Relaxed surfaces of Rh3SnTe5 (P2/m)

Miller indices refer to the conventional cell with roughly a = 5.4 Å, b = 4.1 Å, c = 19.5 Å, beta = 90.7°. A slab's termination, or an adsorbate's site, needn't be the most stable one. Unless it was free, the lattice is the bulk crystal's, which may come from another functional.

A (001) slab (6 Rh, 2 Sn and 10 Te atoms), relaxed in RPBE with the first 14 atoms held:
18
Lattice="4.1126 0 0 0 5.4882 0 0 0 32.3408" pbc="T T F"
Te 0 4.203 5.81
Rh 2.056 2.899 6.927
Te 0 1.289 7.515
Te 2.056 4.057 9.221
Rh 0 0.118 10.031
Te 2.056 1.589 10.962
Sn 0 4.28 12.425
Rh 2.056 2.746 13.339
Te 0 1.168 14.158
Te 2.056 3.961 15.671
Rh 0 0 16.571
Te 2.056 1.527 17.471
Te 0 4.32 18.984
Rh 2.056 2.743 19.803
Sn 0 1.22 20.708
Te 2.056 3.861 22.243
Rh 0 5.402 22.976
Te 2.056 1.312 23.987

A (001) slab with N added as an adsorbate (1 N, 12 Rh, 4 Sn and 20 Te atoms), relaxed in RPBE with the first 28 atoms held:
37
Lattice="4.1126 5.4882 0 -4.1126 5.4882 0 0 0 32.3408" pbc="T T F"
Te 0 4.203 5.81
Te 0 9.691 5.81
Rh -2.056 2.899 6.927
Rh 2.056 2.899 6.927
Te 0 1.289 7.515
Te 0 6.777 7.515
Te -2.056 4.057 9.221
Te 2.056 4.057 9.221
Rh 0 0.118 10.031
Rh 0 5.606 10.031
Te -2.056 7.078 10.962
Te 2.056 7.078 10.962
Sn 0 4.28 12.425
Sn 0 9.768 12.425
Rh -2.056 2.746 13.339
Rh 2.056 2.746 13.339
Te 0 1.168 14.158
Te 0 6.657 14.158
Te -2.056 3.961 15.671
Te 2.056 3.961 15.671
Rh 0 0 16.571
Rh 0 5.488 16.571
Te -2.056 7.015 17.471
Te 2.056 7.015 17.471
Te 0 4.32 18.984
Te 0 9.808 18.984
Rh -2.056 8.231 19.803
Rh 2.056 8.231 19.803
Sn 0.019 1.213 20.72
Sn -0.014 6.734 20.705
Te -2.11 3.871 22.19
Te 2.022 3.937 22.237
Rh -4.065 5.426 23.028
Rh -0.104 5.464 22.982
Te -2.083 6.927 23.962
N 3.184 6.346 24.359
Te 1.359 7.058 24.363

A (001) slab with N added as an adsorbate (1 N, 12 Rh, 4 Sn and 20 Te atoms), relaxed in RPBE with the first 28 atoms held:
37
Lattice="4.1126 5.4882 0 -4.1126 5.4882 0 0 0 32.3408" pbc="T T F"
Te 0 4.203 5.81
Te 0 9.691 5.81
Rh -2.056 2.899 6.927
Rh 2.056 2.899 6.927
Te 0 1.289 7.515
Te 0 6.777 7.515
Te -2.056 4.057 9.221
Te 2.056 4.057 9.221
Rh 0 0.118 10.031
Rh 0 5.606 10.031
Te -2.056 7.078 10.962
Te 2.056 7.078 10.962
Sn 0 4.28 12.425
Sn 0 9.768 12.425
Rh -2.056 2.746 13.339
Rh 2.056 2.746 13.339
Te 0 1.168 14.158
Te 0 6.657 14.158
Te -2.056 3.961 15.671
Te 2.056 3.961 15.671
Rh 0 0 16.571
Rh 0 5.488 16.571
Te -2.056 7.015 17.471
Te 2.056 7.015 17.471
Te 0 4.32 18.984
Te 0 9.808 18.984
Rh -2.056 8.231 19.803
Rh 2.056 8.231 19.803
Sn -0.002 1.241 20.712
Sn 0.002 6.729 20.714
Te -2.056 3.854 22.238
Te 2.056 3.965 22.164
Rh 0.014 5.431 22.967
Rh -0.015 10.922 22.967
Te 2.056 6.892 23.912
N 2.06 3.084 23.982
Te -2.054 6.572 24.25

A (001) slab with N added as an adsorbate (1 N, 12 Rh, 4 Sn and 20 Te atoms), relaxed in RPBE with the first 28 atoms held:
37
Lattice="4.1126 5.4882 0 -4.1126 5.4882 0 0 0 32.3408" pbc="T T F"
Te -2.056 6.791 5.844
Te 2.056 6.791 5.844
Rh 0 5.395 6.858
Rh 0 10.883 6.858
Te -2.056 3.853 7.594
Te 2.056 3.853 7.594
Sn 0 1.208 9.124
Sn 0 6.696 9.124
Rh -2.056 8.231 10.038
Rh 2.056 8.231 10.038
Te 0 4.32 10.857
Te 0 9.808 10.857
Te -2.056 7.015 12.37
Te 2.056 7.015 12.37
Rh 0 0 13.27
Rh 0 5.488 13.27
Te -2.056 3.961 14.17
Te 2.056 3.961 14.17
Te 0 1.168 15.683
Te 0 6.657 15.683
Rh -2.056 2.746 16.502
Rh 2.056 2.746 16.502
Sn 0 4.28 17.416
Sn 0 9.768 17.416
Te -2.056 7.078 18.878
Te 2.056 7.078 18.878
Rh 0 0.118 19.81
Rh 0 5.606 19.81
Te -2.065 4.087 20.613
Te 2.059 4.06 20.622
Te -0.026 1.375 22.267
Te 0.008 6.846 22.288
Rh -2.127 2.999 22.95
Rh 2.081 2.947 22.992
Te 0.014 9.894 23.983
N 1.129 3.516 24.482
Te -0.77 3.664 25.021

A (001) slab (12 Rh, 4 Sn and 20 Te atoms), relaxed in RPBE with the first 28 atoms held:
36
Lattice="4.1126 5.4882 0 -4.1126 5.4882 0 0 0 32.3408" pbc="T T F"
Te 0 4.203 5.81
Te 0 9.691 5.81
Rh -2.056 2.899 6.927
Rh 2.056 2.899 6.927
Te 0 1.289 7.515
Te 0 6.777 7.515
Te -2.056 4.057 9.221
Te 2.056 4.057 9.221
Rh 0 0.118 10.031
Rh 0 5.606 10.031
Te -2.056 7.078 10.962
Te 2.056 7.078 10.962
Sn 0 4.28 12.425
Sn 0 9.768 12.425
Rh -2.056 2.746 13.339
Rh 2.056 2.746 13.339
Te 0 1.168 14.158
Te 0 6.657 14.158
Te -2.056 3.961 15.671
Te 2.056 3.961 15.671
Rh 0 0 16.571
Rh 0 5.488 16.571
Te -2.056 7.015 17.471
Te 2.056 7.015 17.471
Te 0 4.32 18.984
Te 0 9.808 18.984
Rh -2.056 8.231 19.803
Rh 2.056 8.231 19.803
Sn 0 1.218 20.707
Sn 0 6.706 20.708
Te -2.056 3.862 22.242
Te 2.055 3.863 22.24
Rh -0.001 5.402 22.978
Rh -0.002 10.891 22.977
Te -2.057 6.799 23.988
Te 2.057 6.798 23.99

A (001) slab with O added as an adsorbate (1 O, 12 Rh, 4 Sn and 20 Te atoms), relaxed in RPBE with the first 28 atoms held:
37
Lattice="4.1126 5.4882 0 -4.1126 5.4882 0 0 0 32.3408" pbc="T T F"
Te 0 4.203 5.81
Te 0 9.691 5.81
Rh -2.056 2.899 6.927
Rh 2.056 2.899 6.927
Te 0 1.289 7.515
Te 0 6.777 7.515
Te -2.056 4.057 9.221
Te 2.056 4.057 9.221
Rh 0 0.118 10.031
Rh 0 5.606 10.031
Te -2.056 7.078 10.962
Te 2.056 7.078 10.962
Sn 0 4.28 12.425
Sn 0 9.768 12.425
Rh -2.056 2.746 13.339
Rh 2.056 2.746 13.339
Te 0 1.168 14.158
Te 0 6.657 14.158
Te -2.056 3.961 15.671
Te 2.056 3.961 15.671
Rh 0 0 16.571
Rh 0 5.488 16.571
Te -2.056 7.015 17.471
Te 2.056 7.015 17.471
Te 0 4.32 18.984
Te 0 9.808 18.984
Rh -2.056 8.231 19.803
Rh 2.056 8.231 19.803
Sn 0.032 1.213 20.711
Sn -0.011 6.715 20.691
Te -2.115 3.892 22.189
Te 2.025 3.947 22.24
Rh -4.046 5.409 22.997
Rh -0.075 5.457 22.986
Te -2.077 6.854 24.017
Te 1.315 7.126 24.287
O 3.15 6.495 24.353

A (001) slab with O added as an adsorbate (1 O, 12 Rh, 4 Sn and 20 Te atoms), relaxed in RPBE with the first 28 atoms held:
37
Lattice="4.1126 5.4882 0 -4.1126 5.4882 0 0 0 32.3408" pbc="T T F"
Te 0 4.203 5.81
Te 0 9.691 5.81
Rh -2.056 2.899 6.927
Rh 2.056 2.899 6.927
Te 0 1.289 7.515
Te 0 6.777 7.515
Te -2.056 4.057 9.221
Te 2.056 4.057 9.221
Rh 0 0.118 10.031
Rh 0 5.606 10.031
Te -2.056 7.078 10.962
Te 2.056 7.078 10.962
Sn 0 4.28 12.425
Sn 0 9.768 12.425
Rh -2.056 2.746 13.339
Rh 2.056 2.746 13.339
Te 0 1.168 14.158
Te 0 6.657 14.158
Te -2.056 3.961 15.671
Te 2.056 3.961 15.671
Rh 0 0 16.571
Rh 0 5.488 16.571
Te -2.056 7.015 17.471
Te 2.056 7.015 17.471
Te 0 4.32 18.984
Te 0 9.808 18.984
Rh -2.056 8.231 19.803
Rh 2.056 8.231 19.803
Sn -0.003 1.235 20.693
Sn 0.003 6.723 20.692
Te 2.056 3.991 22.137
Te -2.056 3.818 22.243
Rh 0.012 5.403 22.952
Rh -0.011 10.89 22.952
O 2.057 2.948 23.914
Te 2.057 6.809 23.955
Te -2.056 6.451 24.215

A (001) slab with O added as an adsorbate (1 O, 12 Rh, 4 Sn and 20 Te atoms), relaxed in RPBE with the first 28 atoms held:
37
Lattice="4.1126 5.4882 0 -4.1126 5.4882 0 0 0 32.3408" pbc="T T F"
Te -2.056 6.791 5.844
Te 2.056 6.791 5.844
Rh 0 5.395 6.858
Rh 0 10.883 6.858
Te -2.056 3.853 7.594
Te 2.056 3.853 7.594
Sn 0 1.208 9.124
Sn 0 6.696 9.124
Rh -2.056 8.231 10.038
Rh 2.056 8.231 10.038
Te 0 4.32 10.857
Te 0 9.808 10.857
Te -2.056 7.015 12.37
Te 2.056 7.015 12.37
Rh 0 0 13.27
Rh 0 5.488 13.27
Te -2.056 3.961 14.17
Te 2.056 3.961 14.17
Te 0 1.168 15.683
Te 0 6.657 15.683
Rh -2.056 2.746 16.502
Rh 2.056 2.746 16.502
Sn 0 4.28 17.416
Sn 0 9.768 17.416
Te -2.056 7.078 18.878
Te 2.056 7.078 18.878
Rh 0 0.118 19.81
Rh 0 5.606 19.81
Te -2.055 4.071 20.626
Te 2.055 4.071 20.626
Te 0 1.276 22.314
Te 0 6.782 22.331
Rh -2.087 2.91 22.93
Rh 2.087 2.91 22.93
Te 0 4.138 23.998
Te 0 9.63 24.083
O 0 4.748 25.732

A (001) slab with CO added as an adsorbate (1 C, 1 O, 12 Rh, 4 Sn and 20 Te atoms), relaxed in RPBE with the first 28 atoms held:
38
Lattice="4.1126 5.4882 0 -4.1126 5.4882 0 0 0 32.3408" pbc="T T F"
Te 0 4.203 5.81
Te 0 9.691 5.81
Rh -2.056 2.899 6.927
Rh 2.056 2.899 6.927
Te 0 1.289 7.515
Te 0 6.777 7.515
Te -2.056 4.057 9.221
Te 2.056 4.057 9.221
Rh 0 0.118 10.031
Rh 0 5.606 10.031
Te -2.056 7.078 10.962
Te 2.056 7.078 10.962
Sn 0 4.28 12.425
Sn 0 9.768 12.425
Rh -2.056 2.746 13.339
Rh 2.056 2.746 13.339
Te 0 1.168 14.158
Te 0 6.657 14.158
Te -2.056 3.961 15.671
Te 2.056 3.961 15.671
Rh 0 0 16.571
Rh 0 5.488 16.571
Te -2.056 7.015 17.471
Te 2.056 7.015 17.471
Te 0 4.32 18.984
Te 0 9.808 18.984
Rh -2.056 8.231 19.803
Rh 2.056 8.231 19.803
Sn 0 6.705 20.683
Sn 0 1.195 20.768
Te -2.011 3.825 22.238
Te 2.011 3.825 22.238
Rh 0 5.419 22.963
Rh 0 10.794 23.194
Te -1.991 6.827 23.998
Te 1.991 6.827 23.998
C 0 10.033 24.944
O 0 9.656 26.038

A (001) slab with CO added as an adsorbate (1 C, 1 O, 12 Rh, 4 Sn and 20 Te atoms), relaxed in RPBE with the first 28 atoms held:
38
Lattice="4.1126 5.4882 0 -4.1126 5.4882 0 0 0 32.3408" pbc="T T F"
Te -2.056 6.791 5.844
Te 2.056 6.791 5.844
Rh 0 5.395 6.858
Rh 0 10.883 6.858
Te -2.056 3.853 7.594
Te 2.056 3.853 7.594
Sn 0 1.208 9.124
Sn 0 6.696 9.124
Rh -2.056 8.231 10.038
Rh 2.056 8.231 10.038
Te 0 4.32 10.857
Te 0 9.808 10.857
Te -2.056 7.015 12.37
Te 2.056 7.015 12.37
Rh 0 0 13.27
Rh 0 5.488 13.27
Te -2.056 3.961 14.17
Te 2.056 3.961 14.17
Te 0 1.168 15.683
Te 0 6.657 15.683
Rh -2.056 2.746 16.502
Rh 2.056 2.746 16.502
Sn 0 4.28 17.416
Sn 0 9.768 17.416
Te -2.056 7.078 18.878
Te 2.056 7.078 18.878
Rh 0 0.118 19.81
Rh 0 5.606 19.81
Te 2.056 4.045 20.647
Te -2.056 4.063 20.559
Te -0.075 1.286 22.297
Te 0.075 6.775 22.297
Rh -2.056 2.961 22.893
Rh 2.056 2.843 23.142
Te -0.102 4.312 24.025
Te 0.102 9.8 24.025
C -2.056 7.584 24.855
O -2.056 7.164 25.934

A (001) slab (6 Rh, 2 Sn and 10 Te atoms), relaxed in RPBE with the first 9 atoms held:
18
Lattice="4.1126 0 0 0 5.4882 0 0 0 32.3408" pbc="T T F"
Te 2.056 1.31 5.851
Rh 0 5.402 6.864
Te 2.056 3.859 7.597
Sn 0 1.219 9.132
Rh 2.056 2.743 10.038
Te 0 4.32 10.857
Te 2.056 1.527 12.37
Rh 0 0 13.27
Te 2.056 3.961 14.17
Te 0 1.164 15.684
Rh 2.056 2.743 16.49
Sn 0 4.285 17.444
Te 2.056 1.612 18.895
Rh 0 0.114 19.806
Te 2.056 4.075 20.639
Te 0 1.292 22.337
Rh 2.056 2.903 22.924
Te 0 4.202 24.046

A (001) slab with H added as an adsorbate (1 H, 12 Rh, 4 Sn and 20 Te atoms), relaxed in RPBE with the first 18 atoms held:
37
Lattice="4.1126 5.4882 0 -4.1126 5.4882 0 0 0 32.3408" pbc="T T F"
Te -2.056 6.798 5.851
Te 2.056 6.798 5.851
Rh 0 5.402 6.864
Rh 0 10.89 6.864
Te -2.056 3.859 7.597
Te 2.056 3.859 7.597
Sn 0 1.219 9.132
Sn 0 6.707 9.132
Rh -2.056 8.231 10.038
Rh 2.056 8.231 10.038
Te 0 4.32 10.857
Te 0 9.808 10.857
Te -2.056 7.015 12.37
Te 2.056 7.015 12.37
Rh 0 0 13.27
Rh 0 5.488 13.27
Te -2.056 3.961 14.17
Te 2.056 3.961 14.17
Te -0.003 1.17 15.683
Te 0.003 6.659 15.683
Rh -2.056 2.754 16.49
Rh -2.056 8.229 16.499
Sn 0.004 4.292 17.425
Sn -0.004 9.78 17.425
Te -2.056 7.095 18.898
Te 2.056 7.122 18.896
Rh -0.006 0.122 19.805
Rh 0.006 5.611 19.805
Te -2.056 4.08 20.618
Te 2.056 4.063 20.599
Te -0.027 1.266 22.338
Te 0.027 6.754 22.338
Rh -2.056 2.915 22.927
Rh 2.056 2.853 23.013
Te -0.017 4.25 24.022
Te 0.017 9.739 24.022
H -2.056 7.644 24.439

A (001) slab with H added as an adsorbate (1 H, 12 Rh, 4 Sn and 20 Te atoms), relaxed in RPBE with the first 18 atoms held:
37
Lattice="4.1126 5.4882 0 -4.1126 5.4882 0 0 0 32.3408" pbc="T T F"
Te 0 4.204 5.805
Te 0 9.692 5.805
Rh -2.056 2.901 6.923
Rh 2.056 2.901 6.923
Te 0 1.291 7.512
Te 0 6.78 7.512
Te -2.056 4.065 9.214
Te 2.056 4.065 9.214
Rh 0 0.118 10.031
Rh 0 5.606 10.031
Te -2.056 7.078 10.962
Te 2.056 7.078 10.962
Sn 0 4.28 12.425
Sn 0 9.768 12.425
Rh -2.056 2.746 13.339
Rh 2.056 2.746 13.339
Te 0 1.168 14.158
Te 0 6.657 14.158
Te -2.057 3.964 15.668
Te 2.057 3.964 15.668
Rh 0 0.001 16.586
Rh 0 5.487 16.559
Te -2.049 7.016 17.472
Te 2.049 7.016 17.472
Te 0 4.322 18.968
Te 0 9.787 19.003
Rh -2.053 8.227 19.792
Rh 2.053 8.227 19.792
Sn 0 1.213 20.719
Sn 0 6.677 20.712
Te -2.037 3.793 22.269
Te 2.037 3.793 22.269
Rh 0 10.859 22.993
Rh 0 5.341 23.062
Te -2.048 6.785 23.975
Te 2.048 6.785 23.975
H 0 4.689 24.538

A (001) slab with CO added as an adsorbate (1 C, 1 O, 12 Rh, 4 Sn and 20 Te atoms), relaxed in RPBE with the first 18 atoms held:
38
Lattice="4.1126 5.4882 0 -4.1126 5.4882 0 0 0 32.3408" pbc="T T F"
Te 0 4.204 5.805
Te 0 9.692 5.805
Rh -2.056 2.901 6.923
Rh 2.056 2.901 6.923
Te 0 1.291 7.512
Te 0 6.78 7.512
Te -2.056 4.065 9.214
Te 2.056 4.065 9.214
Rh 0 0.118 10.031
Rh 0 5.606 10.031
Te -2.056 7.078 10.962
Te 2.056 7.078 10.962
Sn 0 4.28 12.425
Sn 0 9.768 12.425
Rh -2.056 2.746 13.339
Rh 2.056 2.746 13.339
Te 0 1.168 14.158
Te 0 6.657 14.158
Te -2.058 3.968 15.667
Te 2.058 3.968 15.667
Rh 0 0.004 16.573
Rh 0 5.493 16.571
Te -2.059 7.02 17.47
Te 2.06 7.02 17.47
Te 0.001 4.302 18.976
Te 0.001 9.818 18.998
Rh -2.05 2.741 19.793
Rh 2.052 2.741 19.793
Sn 0.001 6.699 20.67
Sn 0.001 1.202 20.773
Te -2.009 3.826 22.233
Te 2.012 3.826 22.232
Rh 0.001 5.423 22.958
Rh 0.001 10.798 23.195
Te -1.988 6.83 23.998
Te 1.991 6.829 23.997
C 0.002 10.031 24.942
O 0.002 9.652 26.036
